Relaxed structures from a DFT study of Ag at the Σ5 (210)[001] symmetric tilt grain boundary in bcc Mo

They can include metastable forms and reference structures, such as a clean host or a free molecule. Learned potentials proposed many of the starting structures, and made any amorphous part.

A periodic cell (1 Ag and 145 Mo atoms), relaxed in r2SCAN with the first 21 atoms held:
146
Lattice="12.6031 0 0 0 7.0453 0 0 0 26.1918" pbc="T T T"
Mo 9.452 1.679 0
Mo 4.401 1.765 0.131
Mo 6.965 1.769 0.29
Mo 2.405 4.184 1.033
Mo 5.536 4.225 1.046
Mo 8.645 4.182 1.039
Mo 11.814 4.15 1.012
Mo 0.781 6.439 1.406
Mo 10.29 6.401 1.434
Mo 7.126 6.347 1.508
Mo 3.927 6.376 1.476
Mo 11.779 6.347 24.684
Mo 2.375 6.376 24.716
Mo 5.52 6.439 24.786
Mo 8.614 6.401 24.758
Mo 0.765 4.225 25.146
Mo 3.897 4.184 25.158
Mo 7.091 4.15 25.18
Mo 10.26 4.182 25.152
Mo 11.94 1.769 25.902
Mo 1.901 1.765 26.061
Mo 11.82 1.419 2.281
Mo 2.431 1.405 2.368
Mo 5.532 1.389 2.489
Mo 8.661 1.391 2.45
Mo 0.813 3.521 3.025
Mo 10.242 3.521 3.038
Mo 3.976 3.534 3.069
Mo 7.095 3.527 3.087
Mo 2.378 5.662 3.705
Mo 5.53 5.654 3.739
Mo 8.684 5.652 3.727
Mo 11.836 5.66 3.66
Mo 0.801 0.689 4.405
Mo 3.949 0.692 4.446
Mo 10.268 0.685 4.423
Mo 7.104 0.691 4.462
Mo 2.374 2.824 5.14
Mo 11.831 2.83 5.125
Mo 5.526 2.838 5.198
Mo 8.682 2.823 5.168
Mo 0.802 4.923 5.804
Mo 3.952 4.935 5.848
Mo 10.258 4.923 5.814
Mo 7.103 4.936 5.86
Mo 2.384 7.044 6.534
Mo 11.832 7.035 6.505
Mo 5.525 7.039 6.582
Mo 8.672 7.042 6.552
Mo 0.796 2.1 7.233
Mo 10.259 2.097 7.243
Mo 3.946 2.104 7.274
Mo 7.104 2.104 7.284
Mo 2.381 4.201 7.928
Mo 8.676 4.201 7.943
Mo 11.83 4.21 7.942
Mo 5.528 4.216 7.991
Mo 0.85 6.356 8.575
Mo 10.199 6.356 8.584
Mo 3.963 6.342 8.679
Mo 7.088 6.343 8.688
Mo 11.826 1.328 9.39
Mo 2.378 1.374 9.386
Mo 5.524 1.365 9.43
Mo 8.671 1.374 9.398
Mo 0.792 3.464 10
Mo 10.255 3.46 10.008
Mo 3.935 3.516 10.052
Mo 7.108 3.518 10.061
Ag 11.824 5.705 10.597
Mo 2.321 5.637 10.655
Mo 8.735 5.636 10.677
Mo 5.523 5.615 10.835
Mo 3.982 0.63 11.659
Mo 7.062 0.621 11.672
Mo 0.87 0.718 11.736
Mo 10.174 0.706 11.747
Mo 11.824 2.824 12.057
Mo 2.334 2.882 12.055
Mo 5.516 2.892 12.081
Mo 8.705 2.874 12.06
Mo 0.572 5.296 12.904
Mo 10.534 5.283 12.947
Mo 3.023 5.386 13.143
Mo 8.078 5.354 13.171
Mo 5.541 5.271 13.398
Mo 7.069 2.848 14.139
Mo 0.808 2.941 14.116
Mo 3.954 2.862 14.134
Mo 10.205 2.925 14.127
Mo 11.813 0.642 14.508
Mo 2.317 0.675 14.518
Mo 8.694 0.675 14.533
Mo 5.502 0.703 14.605
Mo 0.81 5.652 15.414
Mo 10.187 5.652 15.441
Mo 3.945 5.664 15.565
Mo 7.07 5.665 15.573
Mo 11.802 3.541 16.135
Mo 2.376 3.524 16.153
Mo 5.506 3.525 16.187
Mo 8.628 3.518 16.165
Mo 0.772 1.398 16.767
Mo 3.928 1.401 16.823
Mo 7.075 1.398 16.834
Mo 10.228 1.395 16.783
Mo 2.346 6.368 17.527
Mo 8.655 6.363 17.541
Mo 11.802 6.368 17.513
Mo 5.503 6.358 17.567
Mo 0.777 4.229 18.218
Mo 10.225 4.228 18.23
Mo 3.93 4.224 18.278
Mo 7.077 4.22 18.293
Mo 2.349 2.12 18.926
Mo 8.649 2.116 18.94
Mo 11.799 2.123 18.91
Mo 5.501 2.112 18.959
Mo 0.772 0.011 19.61
Mo 10.222 0.009 19.624
Mo 3.924 0.01 19.664
Mo 7.078 0.008 19.683
Mo 11.8 4.95 20.332
Mo 5.502 4.941 20.383
Mo 8.651 4.944 20.366
Mo 2.349 4.951 20.351
Mo 0.77 2.842 20.999
Mo 10.221 2.841 21.017
Mo 3.921 2.839 21.057
Mo 7.072 2.837 21.083
Mo 2.353 0.702 21.748
Mo 11.798 0.702 21.725
Mo 5.5 0.7 21.79
Mo 8.639 0.698 21.768
Mo 0.772 5.66 22.45
Mo 3.924 5.668 22.497
Mo 7.072 5.673 22.529
Mo 10.222 5.662 22.467
Mo 2.329 3.538 23.124
Mo 8.664 3.533 23.147
Mo 11.813 3.532 23.102
Mo 5.492 3.53 23.166
Mo 0.767 1.389 23.711
Mo 10.241 1.399 23.739
Mo 3.87 1.41 23.823
Mo 7.084 1.424 23.918

A slab (1 Ag and 145 Mo atoms), relaxed in r2SCAN with the first 21 atoms held:
146
Lattice="12.6031 0 0 0 7.0453 0 0 0 38.36" pbc="T T F"
Mo 2.376 6.385 17.696
Mo 5.518 6.445 17.735
Mo 8.611 6.407 17.716
Mo 11.773 6.369 17.674
Mo 0.765 4.234 18.107
Mo 3.894 4.19 18.112
Mo 7.087 4.167 18.13
Mo 10.257 4.192 18.113
Mo 11.947 1.785 18.876
Mo 1.913 1.766 19.008
Mo 9.458 1.677 19.153
Mo 4.397 1.759 19.28
Mo 6.964 1.787 19.431
Mo 2.398 4.194 20.187
Mo 5.528 4.236 20.19
Mo 8.638 4.195 20.188
Mo 11.805 4.174 20.171
Mo 0.776 6.447 20.563
Mo 3.915 6.391 20.597
Mo 7.118 6.372 20.633
Mo 10.282 6.41 20.575
Mo 5.482 4.866 6.501
Mo 8.651 4.864 6.497
Mo 0.768 2.696 7.139
Mo 3.972 2.868 7.113
Mo 7.067 2.873 7.06
Mo 10.162 2.87 7.11
Mo 2.329 0.794 7.703
Mo 5.486 0.789 7.721
Mo 8.65 0.788 7.716
Mo 11.809 0.796 7.7
Mo 7.067 5.641 8.32
Mo 3.933 5.66 8.335
Mo 10.203 5.661 8.33
Mo 0.767 5.752 8.42
Mo 2.341 3.555 9.048
Mo 11.796 3.556 9.044
Mo 5.494 3.533 9.12
Mo 8.642 3.532 9.116
Mo 0.768 1.43 9.794
Mo 3.904 1.418 9.778
Mo 7.067 1.4 9.782
Mo 10.232 1.419 9.771
Mo 2.332 6.351 10.459
Mo 5.479 6.352 10.503
Mo 8.656 6.352 10.497
Mo 11.806 6.352 10.455
Mo 0.768 4.242 11.177
Mo 3.912 4.25 11.189
Mo 7.067 4.252 11.216
Mo 10.225 4.251 11.18
Mo 2.347 2.13 11.891
Mo 5.497 2.13 11.915
Mo 8.637 2.129 11.91
Mo 11.792 2.129 11.886
Mo 0.77 0.019 12.575
Mo 3.926 0.023 12.604
Mo 7.066 0.028 12.628
Mo 10.209 0.022 12.59
Mo 2.347 4.965 13.306
Mo 5.496 4.955 13.329
Mo 8.637 4.956 13.322
Mo 11.793 4.965 13.296
Mo 0.768 2.858 13.96
Mo 3.921 2.856 13.999
Mo 7.067 2.851 14.026
Mo 10.214 2.858 13.978
Mo 2.351 0.714 14.714
Mo 5.496 0.712 14.736
Mo 8.633 0.709 14.724
Mo 11.792 0.713 14.699
Mo 0.769 5.676 15.411
Mo 3.923 5.681 15.441
Mo 10.214 5.676 15.427
Mo 7.066 5.686 15.47
Mo 5.486 3.545 16.111
Mo 8.659 3.547 16.102
Mo 2.324 3.555 16.086
Mo 11.808 3.551 16.071
Mo 0.764 1.406 16.666
Mo 10.239 1.412 16.7
Mo 3.875 1.421 16.77
Mo 7.082 1.432 16.865
Mo 11.806 1.436 21.442
Mo 2.415 1.421 21.52
Mo 5.527 1.407 21.63
Mo 8.656 1.414 21.605
Mo 0.8 3.546 22.185
Mo 3.967 3.555 22.213
Mo 7.089 3.55 22.229
Mo 10.234 3.552 22.196
Mo 11.827 5.688 22.835
Mo 2.367 5.682 22.852
Mo 5.521 5.675 22.884
Mo 8.679 5.678 22.879
Mo 0.793 0.713 23.561
Mo 3.939 0.712 23.585
Mo 7.1 0.714 23.603
Mo 10.261 0.712 23.572
Mo 2.369 2.855 24.291
Mo 5.521 2.862 24.336
Mo 8.678 2.854 24.327
Mo 11.825 2.853 24.279
Mo 0.793 4.954 24.966
Mo 3.942 4.963 24.987
Mo 7.101 4.964 25.002
Mo 10.254 4.958 24.984
Mo 2.366 0.028 25.683
Mo 5.519 0.023 25.715
Mo 8.684 0.019 25.72
Mo 11.828 0.023 25.684
Mo 0.796 2.131 26.381
Mo 3.942 2.129 26.393
Mo 7.099 2.13 26.415
Mo 10.252 2.13 26.41
Mo 8.675 4.244 27.122
Mo 11.818 4.248 27.097
Mo 2.368 4.252 27.09
Mo 5.53 4.25 27.126
Mo 10.237 6.347 27.833
Mo 0.789 6.353 27.783
Mo 3.953 6.351 27.817
Mo 7.1 6.352 27.833
Mo 2.37 1.403 28.521
Mo 5.537 1.418 28.532
Mo 8.67 1.423 28.513
Mo 11.812 1.418 28.522
Mo 0.8 3.533 29.171
Mo 3.945 3.529 29.192
Mo 10.246 3.537 29.242
Mo 7.099 3.557 29.258
Mo 8.633 5.746 29.893
Mo 11.871 5.665 29.927
Mo 2.383 5.643 29.98
Mo 5.508 5.666 29.971
Mo 0.808 0.788 30.573
Mo 3.955 0.791 30.594
Mo 7.102 0.772 30.599
Mo 10.23 0.776 30.624
Mo 8.696 2.727 31.165
Mo 11.873 2.847 31.206
Mo 2.36 2.866 31.238
Mo 5.462 2.863 31.187
Mo 0.747 4.838 31.813
Mo 3.921 4.875 31.807
Ag 10.299 5.12 32.137

A slab (1 Ag and 145 Mo atoms), relaxed in r2SCAN with the first 21 atoms held:
146
Lattice="12.6031 0 0 0 7.0453 0 0 0 38.36" pbc="T T F"
Mo 2.376 6.385 17.696
Mo 5.518 6.445 17.735
Mo 8.611 6.407 17.716
Mo 11.773 6.369 17.674
Mo 0.765 4.234 18.107
Mo 3.894 4.19 18.112
Mo 7.087 4.167 18.13
Mo 10.257 4.192 18.113
Mo 11.947 1.785 18.876
Mo 1.913 1.766 19.008
Mo 9.458 1.677 19.153
Mo 4.397 1.759 19.28
Mo 6.964 1.787 19.431
Mo 2.398 4.194 20.187
Mo 5.528 4.236 20.19
Mo 8.638 4.195 20.188
Mo 11.805 4.174 20.171
Mo 0.776 6.447 20.563
Mo 3.915 6.391 20.597
Mo 7.118 6.372 20.633
Mo 10.282 6.41 20.575
Mo 5.482 4.864 6.501
Mo 8.651 4.862 6.497
Mo 0.768 2.695 7.139
Mo 3.973 2.867 7.113
Mo 7.068 2.872 7.06
Mo 10.163 2.869 7.109
Mo 2.329 0.794 7.703
Mo 5.486 0.788 7.721
Mo 8.651 0.787 7.717
Mo 11.81 0.795 7.7
Mo 7.068 5.64 8.32
Mo 3.934 5.659 8.335
Mo 10.203 5.66 8.33
Mo 0.768 5.751 8.42
Mo 2.341 3.554 9.048
Mo 11.797 3.556 9.044
Mo 5.494 3.532 9.12
Mo 8.642 3.531 9.116
Mo 0.768 1.429 9.794
Mo 3.905 1.418 9.778
Mo 7.068 1.399 9.782
Mo 10.232 1.418 9.771
Mo 2.332 6.351 10.46
Mo 5.48 6.351 10.503
Mo 8.656 6.351 10.497
Mo 11.807 6.351 10.455
Mo 0.768 4.242 11.177
Mo 3.912 4.249 11.189
Mo 7.067 4.252 11.216
Mo 10.225 4.25 11.18
Mo 2.347 2.13 11.891
Mo 5.498 2.13 11.915
Mo 8.637 2.129 11.91
Mo 11.792 2.129 11.886
Mo 0.77 0.019 12.575
Mo 3.926 0.022 12.604
Mo 7.066 0.028 12.629
Mo 10.209 0.021 12.59
Mo 2.347 4.965 13.306
Mo 5.496 4.955 13.329
Mo 8.637 4.956 13.322
Mo 11.793 4.965 13.296
Mo 0.768 2.858 13.96
Mo 3.921 2.856 13.999
Mo 7.067 2.851 14.026
Mo 10.214 2.857 13.978
Mo 2.351 0.714 14.714
Mo 5.496 0.711 14.736
Mo 8.633 0.709 14.725
Mo 11.792 0.713 14.699
Mo 0.769 5.676 15.411
Mo 3.923 5.682 15.441
Mo 10.214 5.676 15.427
Mo 7.066 5.686 15.47
Mo 5.485 3.545 16.111
Mo 8.66 3.547 16.102
Mo 2.324 3.555 16.086
Mo 11.808 3.551 16.071
Mo 0.764 1.407 16.667
Mo 10.239 1.412 16.7
Mo 3.874 1.421 16.77
Mo 7.082 1.432 16.865
Mo 11.809 1.436 21.443
Mo 2.418 1.423 21.524
Mo 5.529 1.409 21.632
Mo 8.657 1.415 21.605
Mo 0.803 3.544 22.18
Mo 7.088 3.548 22.227
Mo 3.967 3.559 22.216
Mo 10.235 3.555 22.2
Mo 11.829 5.688 22.837
Mo 2.369 5.684 22.861
Mo 5.523 5.677 22.886
Mo 8.68 5.678 22.875
Mo 0.795 0.715 23.564
Mo 3.94 0.712 23.581
Mo 7.102 0.715 23.609
Mo 10.263 0.71 23.568
Mo 2.37 2.855 24.297
Mo 5.525 2.864 24.339
Mo 8.678 2.86 24.325
Mo 11.829 2.854 24.279
Mo 0.795 4.95 24.958
Mo 3.944 4.969 25
Mo 7.102 4.961 24.992
Mo 10.256 4.965 24.99
Mo 2.363 0.027 25.697
Mo 5.525 0.026 25.718
Mo 8.681 0.025 25.711
Mo 11.834 0.027 25.683
Mo 0.797 2.142 26.399
Mo 3.945 2.12 26.397
Mo 7.102 2.138 26.418
Mo 10.255 2.12 26.39
Mo 2.371 4.254 27.099
Mo 5.528 4.253 27.126
Mo 8.675 4.252 27.119
Mo 11.828 4.252 27.092
Mo 0.797 6.348 27.773
Mo 7.101 6.349 27.814
Mo 3.957 6.358 27.842
Mo 10.243 6.357 27.835
Mo 2.372 1.416 28.527
Mo 5.535 1.418 28.536
Mo 8.668 1.417 28.531
Mo 11.828 1.415 28.523
Mo 3.95 3.532 29.182
Mo 10.251 3.532 29.176
Mo 0.799 3.556 29.211
Mo 7.101 3.575 29.253
Mo 2.394 5.668 29.939
Mo 11.807 5.666 29.935
Mo 5.527 5.671 29.979
Mo 8.675 5.67 29.975
Mo 0.798 0.753 30.567
Mo 3.961 0.846 30.622
Mo 7.101 0.757 30.558
Mo 10.24 0.845 30.617
Mo 11.835 2.85 31.216
Mo 2.365 2.853 31.218
Mo 5.484 2.853 31.205
Mo 8.718 2.852 31.202
Mo 3.884 4.856 31.778
Mo 10.317 4.857 31.774
Ag 0.797 5.139 32.22

A slab (1 Ag and 146 Mo atoms), relaxed in r2SCAN with the first 21 atoms held:
147
Lattice="12.6031 0 0 0 7.0453 0 0 0 38.36" pbc="T T F"
Mo 2.376 6.385 17.696
Mo 5.518 6.445 17.735
Mo 8.611 6.407 17.716
Mo 11.773 6.369 17.674
Mo 0.765 4.234 18.107
Mo 3.894 4.19 18.112
Mo 7.087 4.167 18.13
Mo 10.257 4.192 18.113
Mo 11.947 1.785 18.876
Mo 1.913 1.766 19.008
Mo 9.458 1.677 19.153
Mo 4.397 1.759 19.28
Mo 6.964 1.787 19.431
Mo 2.398 4.194 20.187
Mo 5.528 4.236 20.19
Mo 8.638 4.195 20.188
Mo 11.805 4.174 20.171
Mo 0.776 6.447 20.563
Mo 3.915 6.391 20.597
Mo 7.118 6.372 20.633
Mo 10.282 6.41 20.575
Ag 2.398 5.125 6.159
Mo 5.453 4.845 6.486
Mo 8.622 4.883 6.496
Mo 0.789 2.735 7.132
Mo 3.974 2.856 7.092
Mo 7.062 2.87 7.063
Mo 10.161 2.867 7.115
Mo 2.326 0.782 7.669
Mo 5.508 0.793 7.726
Mo 8.656 0.796 7.711
Mo 11.8 0.779 7.7
Mo 7.083 5.646 8.323
Mo 10.207 5.67 8.332
Mo 3.968 5.673 8.369
Mo 0.729 5.754 8.402
Mo 2.343 3.544 9.049
Mo 11.797 3.562 9.042
Mo 5.499 3.537 9.127
Mo 8.644 3.533 9.113
Mo 0.763 1.43 9.78
Mo 3.908 1.424 9.771
Mo 7.07 1.406 9.783
Mo 10.232 1.422 9.773
Mo 2.332 6.354 10.458
Mo 5.491 6.357 10.515
Mo 8.652 6.353 10.49
Mo 11.797 6.356 10.466
Mo 0.767 4.249 11.171
Mo 3.914 4.254 11.193
Mo 7.068 4.254 11.217
Mo 10.226 4.253 11.181
Mo 2.347 2.135 11.882
Mo 5.497 2.134 11.916
Mo 8.64 2.132 11.912
Mo 11.794 2.133 11.885
Mo 0.773 0.023 12.571
Mo 3.926 0.026 12.599
Mo 7.067 0.031 12.631
Mo 10.212 0.025 12.592
Mo 2.347 4.966 13.303
Mo 5.496 4.956 13.332
Mo 8.64 4.959 13.323
Mo 11.794 4.967 13.298
Mo 0.769 2.86 13.957
Mo 3.92 2.856 13.999
Mo 7.067 2.855 14.027
Mo 10.215 2.86 13.979
Mo 2.351 0.716 14.712
Mo 5.496 0.713 14.737
Mo 8.633 0.71 14.726
Mo 11.793 0.715 14.698
Mo 0.77 5.677 15.41
Mo 3.923 5.684 15.439
Mo 10.215 5.677 15.427
Mo 7.066 5.687 15.472
Mo 5.486 3.546 16.113
Mo 8.66 3.548 16.103
Mo 2.324 3.556 16.084
Mo 11.809 3.551 16.072
Mo 0.765 1.408 16.666
Mo 10.239 1.412 16.7
Mo 3.874 1.422 16.769
Mo 7.082 1.433 16.864
Mo 11.807 1.437 21.445
Mo 2.418 1.424 21.524
Mo 5.529 1.411 21.633
Mo 8.655 1.416 21.606
Mo 0.802 3.545 22.18
Mo 3.968 3.559 22.213
Mo 7.088 3.552 22.226
Mo 10.234 3.554 22.196
Mo 11.829 5.69 22.836
Mo 2.368 5.685 22.859
Mo 5.521 5.68 22.888
Mo 8.68 5.681 22.877
Mo 0.795 0.715 23.564
Mo 3.939 0.716 23.582
Mo 7.102 0.718 23.604
Mo 10.263 0.713 23.569
Mo 2.37 2.86 24.297
Mo 5.523 2.867 24.341
Mo 8.68 2.863 24.327
Mo 11.829 2.858 24.279
Mo 0.795 4.952 24.96
Mo 3.942 4.968 24.993
Mo 7.101 4.967 24.993
Mo 10.257 4.963 24.982
Mo 2.364 0.034 25.695
Mo 5.522 0.031 25.722
Mo 8.683 0.03 25.715
Mo 11.832 0.034 25.681
Mo 0.797 2.14 26.388
Mo 3.942 2.129 26.401
Mo 7.102 2.138 26.417
Mo 10.257 2.129 26.395
Mo 2.372 4.261 27.1
Mo 5.53 4.261 27.125
Mo 8.672 4.259 27.119
Mo 11.826 4.259 27.093
Mo 0.797 6.354 27.772
Mo 3.958 6.358 27.829
Mo 7.101 6.352 27.824
Mo 10.242 6.357 27.822
Mo 2.376 1.415 28.537
Mo 5.536 1.433 28.536
Mo 8.667 1.432 28.53
Mo 11.823 1.414 28.532
Mo 0.798 3.54 29.183
Mo 3.951 3.534 29.198
Mo 10.249 3.534 29.193
Mo 7.1 3.576 29.247
Mo 2.379 5.664 29.972
Mo 5.527 5.707 29.958
Mo 8.674 5.706 29.954
Mo 11.821 5.662 29.968
Mo 0.798 0.778 30.572
Mo 3.968 0.813 30.61
Mo 7.1 0.775 30.575
Mo 10.232 0.812 30.605
Mo 5.474 2.882 31.193
Mo 8.727 2.881 31.19
Mo 2.352 2.893 31.273
Mo 11.847 2.89 31.27
Mo 3.91 4.901 31.801
Mo 10.291 4.902 31.797
Mo 0.796 4.785 31.854

A slab (1 Ag and 145 Mo atoms), relaxed in r2SCAN with the first 21 atoms held:
146
Lattice="12.6031 0 0 0 7.0453 0 0 0 38.36" pbc="T T F"
Mo 2.376 6.385 17.696
Mo 5.518 6.445 17.735
Mo 8.611 6.407 17.716
Mo 11.773 6.369 17.674
Mo 0.765 4.234 18.107
Mo 3.894 4.19 18.112
Mo 7.087 4.167 18.13
Mo 10.257 4.192 18.113
Mo 11.947 1.785 18.876
Mo 1.913 1.766 19.008
Mo 9.458 1.677 19.153
Mo 4.397 1.759 19.28
Mo 6.964 1.787 19.431
Mo 2.398 4.194 20.187
Mo 5.528 4.236 20.19
Mo 8.638 4.195 20.188
Mo 11.805 4.174 20.171
Mo 0.776 6.447 20.563
Mo 3.915 6.391 20.597
Mo 7.118 6.372 20.633
Mo 10.282 6.41 20.575
Mo 5.481 4.866 6.5
Mo 8.651 4.865 6.497
Mo 0.768 2.695 7.138
Mo 3.972 2.868 7.112
Mo 7.067 2.873 7.059
Mo 10.162 2.871 7.109
Mo 2.329 0.795 7.702
Mo 5.486 0.789 7.72
Mo 8.65 0.789 7.716
Mo 11.809 0.797 7.699
Mo 7.067 5.641 8.319
Mo 3.933 5.66 8.334
Mo 10.203 5.661 8.329
Mo 0.767 5.753 8.42
Mo 2.341 3.555 9.048
Mo 11.796 3.557 9.043
Mo 5.494 3.533 9.12
Mo 8.642 3.532 9.115
Mo 0.768 1.431 9.794
Mo 3.904 1.419 9.777
Mo 7.067 1.4 9.781
Mo 10.232 1.419 9.771
Mo 2.332 6.352 10.459
Mo 5.479 6.352 10.502
Mo 8.656 6.352 10.497
Mo 11.806 6.352 10.455
Mo 0.768 4.242 11.176
Mo 3.912 4.25 11.189
Mo 7.067 4.253 11.216
Mo 10.225 4.251 11.179
Mo 2.347 2.131 11.89
Mo 5.497 2.131 11.914
Mo 8.637 2.13 11.909
Mo 11.792 2.129 11.885
Mo 0.77 0.019 12.574
Mo 3.926 0.023 12.603
Mo 7.066 0.028 12.628
Mo 10.209 0.022 12.59
Mo 2.347 4.965 13.305
Mo 5.496 4.956 13.328
Mo 8.637 4.957 13.322
Mo 11.793 4.966 13.295
Mo 0.768 2.858 13.96
Mo 3.921 2.856 13.998
Mo 7.067 2.852 14.027
Mo 10.214 2.858 13.978
Mo 2.351 0.714 14.713
Mo 5.496 0.712 14.736
Mo 8.633 0.709 14.724
Mo 11.792 0.713 14.699
Mo 0.769 5.676 15.411
Mo 3.924 5.682 15.441
Mo 10.214 5.675 15.427
Mo 7.066 5.686 15.47
Mo 5.486 3.545 16.11
Mo 8.66 3.547 16.102
Mo 2.324 3.556 16.085
Mo 11.808 3.551 16.071
Mo 0.764 1.407 16.666
Mo 10.24 1.412 16.7
Mo 3.874 1.421 16.77
Mo 7.082 1.432 16.864
Mo 11.81 1.436 21.438
Mo 2.417 1.423 21.519
Mo 5.529 1.409 21.634
Mo 8.656 1.414 21.607
Mo 0.803 3.546 22.186
Mo 3.969 3.557 22.211
Mo 7.089 3.553 22.231
Mo 10.233 3.552 22.195
Mo 11.828 5.69 22.832
Mo 2.371 5.685 22.856
Mo 5.523 5.676 22.891
Mo 8.678 5.678 22.88
Mo 0.796 0.711 23.559
Mo 3.942 0.716 23.589
Mo 7.102 0.715 23.607
Mo 10.26 0.714 23.577
Mo 2.37 2.856 24.287
Mo 5.527 2.859 24.345
Mo 8.676 2.856 24.33
Mo 11.829 2.854 24.269
Mo 0.796 4.953 24.959
Mo 3.942 4.962 24.989
Mo 7.102 4.966 25.007
Mo 10.258 4.957 24.978
Mo 2.366 0.032 25.69
Mo 5.527 0.029 25.729
Mo 8.678 0.028 25.722
Mo 11.83 0.031 25.675
Mo 0.797 2.139 26.373
Mo 3.946 2.128 26.41
Mo 7.101 2.13 26.43
Mo 10.254 2.127 26.404
Mo 8.668 4.249 27.106
Mo 2.373 4.257 27.086
Mo 5.534 4.251 27.113
Mo 11.826 4.255 27.079
Mo 3.957 6.349 27.821
Mo 10.243 6.347 27.813
Mo 0.797 6.362 27.761
Mo 7.1 6.359 27.877
Mo 2.37 1.414 28.534
Mo 5.523 1.438 28.542
Mo 8.68 1.438 28.536
Mo 11.829 1.413 28.529
Mo 0.798 3.546 29.17
Mo 3.937 3.546 29.194
Mo 10.263 3.546 29.189
Mo 7.101 3.549 29.269
Mo 5.46 5.657 29.904
Mo 8.741 5.656 29.899
Mo 2.365 5.674 29.96
Mo 11.834 5.673 29.956
Mo 0.798 0.787 30.561
Mo 3.989 0.796 30.579
Mo 10.21 0.796 30.573
Ag 7.102 0.677 30.933
Mo 11.858 2.899 31.249
Mo 5.414 2.997 31.169
Mo 8.787 2.997 31.167
Mo 2.341 2.9 31.251
Mo 3.908 4.945 31.802
Mo 10.291 4.946 31.797
Mo 0.796 4.787 31.861

A slab (1 Ag and 145 Mo atoms), relaxed in r2SCAN with the first 21 atoms held:
146
Lattice="12.6031 0 0 0 7.0453 0 0 0 38.36" pbc="T T F"
Mo 2.376 6.385 17.696
Mo 5.518 6.445 17.735
Mo 8.611 6.407 17.716
Mo 11.773 6.369 17.674
Mo 0.765 4.234 18.107
Mo 3.894 4.19 18.112
Mo 7.087 4.167 18.13
Mo 10.257 4.192 18.113
Mo 11.947 1.785 18.876
Mo 1.913 1.766 19.008
Mo 9.458 1.677 19.153
Mo 4.397 1.759 19.28
Mo 6.964 1.787 19.431
Mo 2.398 4.194 20.187
Mo 5.528 4.236 20.19
Mo 8.638 4.195 20.188
Mo 11.805 4.174 20.171
Mo 0.776 6.447 20.563
Mo 3.915 6.391 20.597
Mo 7.118 6.372 20.633
Mo 10.282 6.41 20.575
Mo 5.465 4.839 6.49
Mo 8.638 4.9 6.492
Mo 3.973 2.863 7.128
Mo 7.041 2.873 7.072
Mo 10.085 3.001 7.115
Mo 0.981 3.128 7.181
Ag 11.842 0.769 7.448
Mo 5.486 0.783 7.717
Mo 8.657 0.785 7.741
Mo 2.299 0.782 7.768
Mo 7.054 5.647 8.331
Mo 3.918 5.669 8.324
Mo 10.179 5.653 8.345
Mo 0.809 5.614 8.4
Mo 11.81 3.53 9.021
Mo 5.493 3.527 9.136
Mo 8.636 3.539 9.114
Mo 2.377 3.563 9.115
Mo 0.787 1.436 9.772
Mo 3.909 1.393 9.772
Mo 7.062 1.399 9.777
Mo 10.209 1.425 9.776
Mo 11.806 6.362 10.419
Mo 2.337 6.337 10.481
Mo 8.658 6.343 10.497
Mo 5.481 6.351 10.508
Mo 0.759 4.244 11.185
Mo 7.074 4.249 11.225
Mo 3.923 4.251 11.22
Mo 10.23 4.254 11.18
Mo 2.346 2.123 11.895
Mo 5.501 2.123 11.931
Mo 8.644 2.126 11.899
Mo 11.789 2.123 11.875
Mo 0.764 0.018 12.568
Mo 3.925 0.023 12.608
Mo 7.07 0.026 12.629
Mo 10.214 0.02 12.582
Mo 8.64 4.949 13.323
Mo 2.349 4.956 13.316
Mo 5.499 4.952 13.331
Mo 11.791 4.963 13.287
Mo 7.069 2.848 14.034
Mo 0.766 2.853 13.955
Mo 3.924 2.851 14.011
Mo 10.22 2.852 13.969
Mo 2.35 0.71 14.709
Mo 5.498 0.704 14.742
Mo 8.635 0.708 14.717
Mo 11.794 0.709 14.697
Mo 0.768 5.672 15.41
Mo 3.923 5.681 15.443
Mo 10.216 5.673 15.423
Mo 7.07 5.685 15.471
Mo 5.488 3.543 16.109
Mo 8.661 3.545 16.106
Mo 2.324 3.551 16.088
Mo 11.807 3.551 16.068
Mo 0.764 1.405 16.666
Mo 10.239 1.411 16.698
Mo 3.875 1.419 16.774
Mo 7.082 1.431 16.867
Mo 11.807 1.436 21.444
Mo 2.418 1.423 21.523
Mo 5.528 1.41 21.634
Mo 8.655 1.415 21.605
Mo 0.802 3.543 22.181
Mo 3.968 3.558 22.212
Mo 7.088 3.55 22.226
Mo 10.233 3.552 22.196
Mo 11.829 5.688 22.836
Mo 2.368 5.683 22.859
Mo 5.521 5.678 22.888
Mo 8.68 5.679 22.877
Mo 0.795 0.712 23.564
Mo 3.939 0.713 23.582
Mo 7.102 0.715 23.604
Mo 10.263 0.711 23.569
Mo 2.369 2.857 24.297
Mo 5.522 2.865 24.341
Mo 8.679 2.86 24.326
Mo 11.828 2.856 24.279
Mo 0.795 4.949 24.96
Mo 3.942 4.965 24.992
Mo 7.101 4.964 24.993
Mo 10.257 4.96 24.982
Mo 2.364 0.03 25.695
Mo 5.521 0.028 25.722
Mo 8.682 0.027 25.715
Mo 11.832 0.031 25.681
Mo 0.796 2.136 26.388
Mo 3.942 2.126 26.401
Mo 7.101 2.134 26.417
Mo 10.257 2.125 26.395
Mo 2.371 4.256 27.1
Mo 5.529 4.257 27.125
Mo 8.672 4.255 27.119
Mo 11.826 4.255 27.092
Mo 0.796 6.35 27.772
Mo 7.1 6.348 27.824
Mo 3.957 6.354 27.829
Mo 10.241 6.352 27.822
Mo 2.375 1.411 28.537
Mo 5.535 1.428 28.535
Mo 8.666 1.427 28.53
Mo 11.822 1.409 28.532
Mo 0.798 3.535 29.183
Mo 3.95 3.529 29.198
Mo 10.248 3.529 29.193
Mo 7.1 3.572 29.246
Mo 2.378 5.658 29.972
Mo 5.527 5.702 29.958
Mo 8.673 5.7 29.954
Mo 11.82 5.657 29.968
Mo 0.797 0.773 30.572
Mo 3.967 0.807 30.61
Mo 7.1 0.77 30.575
Mo 10.231 0.806 30.605
Mo 5.474 2.876 31.193
Mo 8.726 2.875 31.19
Mo 2.351 2.887 31.273
Mo 11.846 2.884 31.27
Mo 3.909 4.895 31.801
Mo 10.29 4.896 31.797
Mo 0.795 4.779 31.855
